Relaxed structures from a DFT study of S substituting for Al at the Σ3 (111)[1-10] symmetric tilt grain boundary in CsCl-type RuAl

They can include metastable forms and reference structures, such as a clean host or a free molecule. Learned potentials proposed many of the starting structures, and made any amorphous part.

A bicrystal and its third vector (Al55Ru56S), relaxed in r2SCAN:
112
Lattice="8.4373 0 -0.0001 4.2186 7.3069 -0.0002 -0.0002 -0.0006 24.9671" pbc="T T T"
Al 8.437 1.218 -0.001
Al 6.328 4.872 -0.001
Al 10.547 4.872 -0.001
Ru 2.11 0.001 1.157
Ru 6.327 0.001 1.157
Ru 4.219 3.653 1.158
Ru 8.437 3.654 1.166
Al 2.11 2.436 1.959
Al 6.328 2.436 1.959
Al 4.219 6.09 1.962
Al 8.437 6.09 1.959
Ru 4.219 1.218 2.6
Ru 8.437 1.217 2.604
Ru 6.327 4.872 2.604
Ru 10.547 4.872 2.604
Al 2.107 -0.001 3.751
Al 6.33 0 3.751
Al 4.219 3.656 3.751
Al 8.437 3.654 3.763
Ru 2.111 2.435 4.485
Ru 6.326 2.435 4.485
Ru 4.219 6.09 4.495
Ru 8.437 6.092 4.485
Al 4.219 1.218 5.349
Al 8.437 1.223 5.366
Al 6.331 4.87 5.366
Al 10.543 4.87 5.366
Ru 2.128 0.012 6.242
Ru 6.309 0.012 6.242
Ru 4.219 3.632 6.241
Ru 8.437 3.654 6.253
Al 2.115 2.433 7.118
Al 6.322 2.433 7.118
Al 4.219 6.09 7.096
Al 8.437 6.097 7.118
Ru 8.437 1.226 8.005
Ru 6.335 4.868 8.005
Ru 10.54 4.868 8.005
Ru 4.219 1.219 8.162
Al 4.219 3.75 8.69
Al 8.437 3.654 8.746
Al 6.245 7.26 8.691
Al 10.629 7.26 8.691
Ru 2.117 2.432 9.868
Ru 6.321 2.432 9.868
Ru 4.219 6.09 9.927
Ru 8.437 6.099 9.868
S 4.218 1.218 10.44
Al 8.437 1.204 10.551
Al 6.315 4.88 10.55
Al 10.559 4.88 10.551
Ru 2.27 0.094 11.272
Ru 6.167 0.094 11.272
Ru 4.219 3.468 11.271
Ru 8.437 3.654 11.312
Al 4.218 6.089 12.477
Al 2.03 2.482 12.563
Al 6.407 2.482 12.563
Al 8.437 5.998 12.562
Ru 2.118 0.005 13.6
Ru 6.319 0.005 13.6
Ru 4.218 3.644 13.599
Ru 8.437 3.654 13.679
Al 4.218 1.218 14.454
Al 8.437 1.206 14.456
Al 6.317 4.877 14.456
Al 10.557 4.877 14.456
Ru 2.107 2.436 15.143
Ru 6.329 2.436 15.143
Ru 4.218 6.089 15.106
Ru 8.437 6.088 15.143
Al 2.108 -0.001 16.212
Al 6.329 -0.001 16.212
Al 4.218 3.655 16.211
Al 8.437 3.653 16.247
Ru 4.218 1.218 16.984
Ru 8.437 1.214 16.987
Ru 6.325 4.873 16.987
Ru 10.549 4.873 16.987
Al 4.218 6.089 17.843
Al 2.109 2.435 17.853
Al 6.327 2.435 17.853
Al 8.437 6.09 17.853
Ru 4.218 3.655 18.721
Ru 8.437 3.653 18.733
Ru 6.326 7.306 18.721
Ru 10.548 7.306 18.721
Al 4.218 1.218 19.606
Al 8.437 1.218 19.61
Al 6.328 4.871 19.61
Al 10.546 4.871 19.61
Ru 2.109 2.435 20.482
Ru 6.327 2.435 20.482
Ru 4.218 6.089 20.479
Ru 8.437 6.089 20.482
Al 2.109 0 21.211
Al 6.327 0 21.211
Al 4.218 3.653 21.211
Al 8.437 3.653 21.219
Ru 4.218 1.217 22.36
Ru 8.437 1.217 22.358
Ru 6.327 4.871 22.358
Ru 10.546 4.871 22.358
Al 2.108 2.436 23.01
Al 6.328 2.436 23.01
Al 4.218 6.089 23.007
Al 8.437 6.088 23.01
Ru 2.108 -0.001 23.805
Ru 6.328 -0.001 23.805
Ru 4.218 3.654 23.805
Ru 8.437 3.653 23.813
Al 4.218 1.218 24.963

A bicrystal and its third vector (Al27Ru28S), relaxed in r2SCAN:
56
Lattice="4.2186 0 0 0 7.3069 -0.0027 0.0001 -0.0091 24.9858" pbc="T T T"
Ru 2.11 0.004 1.148
Ru 0.001 3.656 1.156
Al 2.111 2.439 1.953
Al 0.001 6.093 1.953
Ru 0.001 1.222 2.591
Ru 2.111 4.877 2.596
Al 2.111 0.002 3.74
Al 0.001 3.659 3.753
Ru 2.111 2.438 4.478
Ru 0.001 6.093 4.484
Al 0.001 1.225 5.339
Al 2.111 4.87 5.362
Ru 2.111 0.022 6.234
Ru 0.001 3.636 6.25
Al 2.111 2.433 7.108
Al 0.001 6.096 7.083
Ru 2.111 4.869 8.016
Ru 0.001 1.224 8.152
Al 2.111 7.225 8.643
Al 0.002 3.752 8.702
Ru 2.11 2.428 9.858
Ru 0.002 6.134 9.946
S 0.002 1.213 10.438
Al 2.111 4.868 10.575
Ru 2.111 0.136 11.227
Ru 0.001 3.477 11.253
Al 0.001 6.006 12.56
Al 2.11 2.492 12.679
Ru 0 3.636 13.626
Ru 2.109 7.296 13.567
Al 0 1.195 14.473
Al 2.109 4.863 14.482
Ru 2.109 2.419 15.226
Ru 4.218 6.071 15.178
Al 0 3.637 16.223
Al 2.109 7.287 16.192
Ru 4.218 1.196 17.019
Ru 2.109 4.859 17.02
Al 2.109 2.42 17.877
Al 0 6.07 17.863
Ru 4.218 3.638 18.739
Ru 2.109 7.289 18.727
Al 4.218 1.202 19.631
Al 2.109 4.853 19.632
Ru 2.109 2.418 20.498
Ru 4.218 6.072 20.493
Al 0 3.636 21.23
Al 2.109 7.29 21.221
Ru 0 1.202 22.371
Ru 2.109 4.856 22.368
Al 2.109 2.421 23.028
Al 0 6.072 23.022
Ru 0 3.638 23.824
Ru 2.109 7.29 23.813
Al 0.001 1.211 24.977
Al 2.11 4.865 24.979

A bicrystal and its third vector (Al13Ru14S), relaxed in r2SCAN:
28
Lattice="4.2186 0 0.0056 2.1093 3.6535 0.0005 0.033 -0.0155 25.0137" pbc="T T T"
Ru 2.109 0.004 1.151
Al 2.109 2.439 1.952
Ru 4.218 1.222 2.595
Al 2.11 0.003 3.744
Ru 2.111 2.438 4.487
Al 4.219 1.221 5.334
Ru 2.111 0.003 6.251
Al 2.109 2.439 7.079
Ru 4.214 1.224 8.163
Al 2.112 0 8.641
Ru 2.053 2.475 9.919
S 4.343 1.142 10.466
Ru 2.088 0.029 11.196
Al 2.169 2.409 12.689
Ru 4.278 3.627 13.606
Al 4.273 1.195 14.499
Ru 2.166 2.411 15.264
Al 4.276 3.629 16.22
Ru 4.275 1.194 17.056
Al 2.167 2.411 17.904
Ru 4.277 3.628 18.76
Al 4.277 1.193 19.664
Ru 2.168 2.41 20.523
Al 4.277 3.628 21.254
Ru 4.277 1.193 22.39
Al 2.169 2.41 23.053
Ru 4.279 3.628 23.848
Al 4.249 1.207 25.004
